Relaxed crystal structures

Ni3Zn3Pb (Cmcm), relaxed in r2SCAN:
{"group": "Cmcm", "cell": {"a": 3.228, "b": 32.751, "c": 3.81}, "sites": [["Ni", "4c", 0, 0.0292, 0.25], ["Zn", "4c", 0, 0.4715, 0.25], ["Ni", "4c", 0, 0.9139, 0.25], ["Zn", "4c", 0, 0.5868, 0.25], ["Ni", "4c", 0, 0.144, 0.25], ["Zn", "4c", 0, 0.3562, 0.25], ["Pb", "4c", 0, 0.7134, 0.25]]}

Ni4BeHg2Zn2 (I4/mmm), relaxed in r2SCAN:
{"group": "I4/mmm", "cell": {"a": 2.815, "c": 29.61}, "sites": [["Be", "2a", 0, 0, 0], ["Ni", "4e", 0, 0, 0.4591], ["Zn", "4e", 0, 0, 0.0903], ["Ni", "4e", 0, 0, 0.3614], ["Hg", "4e", 0, 0, 0.2031]]}

NiHg2 (I4/mmm), relaxed in r2SCAN:
{"group": "I4/mmm", "cell": {"a": 3.012, "c": 11.746}, "sites": [["Ni", "2a", 0, 0, 0], ["Hg", "4e", 0, 0, 0.3572]]}

Ni2CuZn2Bi (P4/nmm), relaxed in r2SCAN:
{"group": "P4/nmm", "origin": 2, "cell": {"a": 3.665, "c": 13.874}, "sites": [["Cu", "2a", 0.75, 0.25, 0], ["Zn", "2c", 0.25, 0.25, 0.1318], ["Zn", "2c", 0.25, 0.25, 0.8661], ["Ni", "4f", 0.75, 0.25, 0.2551], ["Bi", "2c", 0.25, 0.25, 0.3911]]}

Ni2CuZn2Pb (P4/nmm), relaxed in r2SCAN:
{"group": "P4/nmm", "origin": 2, "cell": {"a": 3.642, "c": 13.745}, "sites": [["Cu", "2a", 0.75, 0.25, 0], ["Zn", "2c", 0.25, 0.25, 0.1344], ["Zn", "2c", 0.25, 0.25, 0.8631], ["Ni", "4f", 0.75, 0.25, 0.2585], ["Pb", "2c", 0.25, 0.25, 0.4023]]}

Ni5Cu8Te2 (Amm2), relaxed in r2SCAN:
{"group": "Amm2", "cell": {"a": 3.688, "b": 3.68, "c": 28.943}, "sites": [["Ni", "2b", 0.5, 0, 0], ["Ni", "2a", 0, 0, 0.5001], ["Cu", "2a", 0, 0, 0.0586], ["Cu", "2b", 0.5, 0, 0.5578], ["Cu", "2b", 0.5, 0, 0.1166], ["Cu", "2a", 0, 0, 0.6167], ["Cu", "2a", 0, 0, 0.1754], ["Cu", "2b", 0.5, 0, 0.6754], ["Cu", "2b", 0.5, 0, 0.2333], ["Cu", "2a", 0, 0, 0.7342], ["Ni", "2a", 0, 0, 0.2914], ["Ni", "2b", 0.5, 0, 0.7913], ["Te", "2b", 0.5, 0, 0.3524], ["Ni", "2a", 0, 0, 0.8565], ["Te", "2a", 0, 0, 0.9438]]}
